Relaxed point defects in BaCaSi (Pnma)

Each is one defect in a periodic cell, named by the atoms that it adds and removes. Nearby atoms may have rearranged, and its site needn't be the most stable one. Unless it was free, the lattice is the bulk crystal's, which may come from another functional.

One interstitial Sb atom (Ba16Ca16SbSi16, charge -1), relaxed in r2SCAN:
49
Lattice="-8.5739 0 9.1151 -8.5739 0 -9.1151 -8.5739 -10.1513 0" pbc="T T T"
Ca -14.034 -6.467 -8.405
Ba -16.94 -9.088 -7.577
Ba -12.631 -3.938 -5.943
Si -15.369 -6.566 -5.726
Si -6.729 -1.345 -5.311
Ca -9.826 -1.328 -5.161
Ca -16.04 -4.045 -4.284
Ca -15.989 -8.956 -3.97
Ca -7.268 -3.937 -3.748
Si -19.027 -8.979 -3.565
Si -10.312 -3.946 -3.523
Ba -12.95 -6.653 -3.264
Ba -4.417 -1.45 -2.931
Ba -13.156 -1.547 -2.725
Si -14.587 -4.531 -1.913
Ba -8.837 -1.414 -1.656
Ba -8.76 -6.499 -1.568
Ba -17.346 -6.364 -1.637
Ba -17.091 -1.733 -1.546
Sb -14.703 -9.063 -0.967
Si -23.236 -8.957 -0.959
Si -6.101 -3.94 -0.947
Ca -11.495 -9.077 -0.681
Ca -20.166 -8.948 -0.691
Ca -11.779 -4.035 -0.732
Si -14.673 -3.491 0.104
Ca -14.08 -6.357 0.62
Ca -5.475 -1.552 0.801
Si -11.021 -6.515 0.936
Si -2.426 -1.427 1.024
Si -10.914 -1.316 0.999
Ca -13.966 -1.014 1.045
Si -19.52 -6.464 1.096
Ba -8.464 -3.958 1.416
Ba -16.948 -9.007 1.72
Ba -17.102 -3.896 1.969
Ba -12.706 -3.905 2.916
Ba -12.694 -9.036 2.976
Ba -21.05 -8.903 3.03
Si -15.234 -6.513 3.639
Si -6.695 -1.371 3.602
Ca -9.853 -6.515 3.793
Ca -9.774 -1.438 3.921
Ca -18.253 -6.482 3.973
Ca -15.885 -9.074 5.342
Si -18.917 -9.066 5.571
Si -10.46 -3.982 5.554
Ba -13.062 -6.483 6.17
Ca -11.628 -3.95 8.506
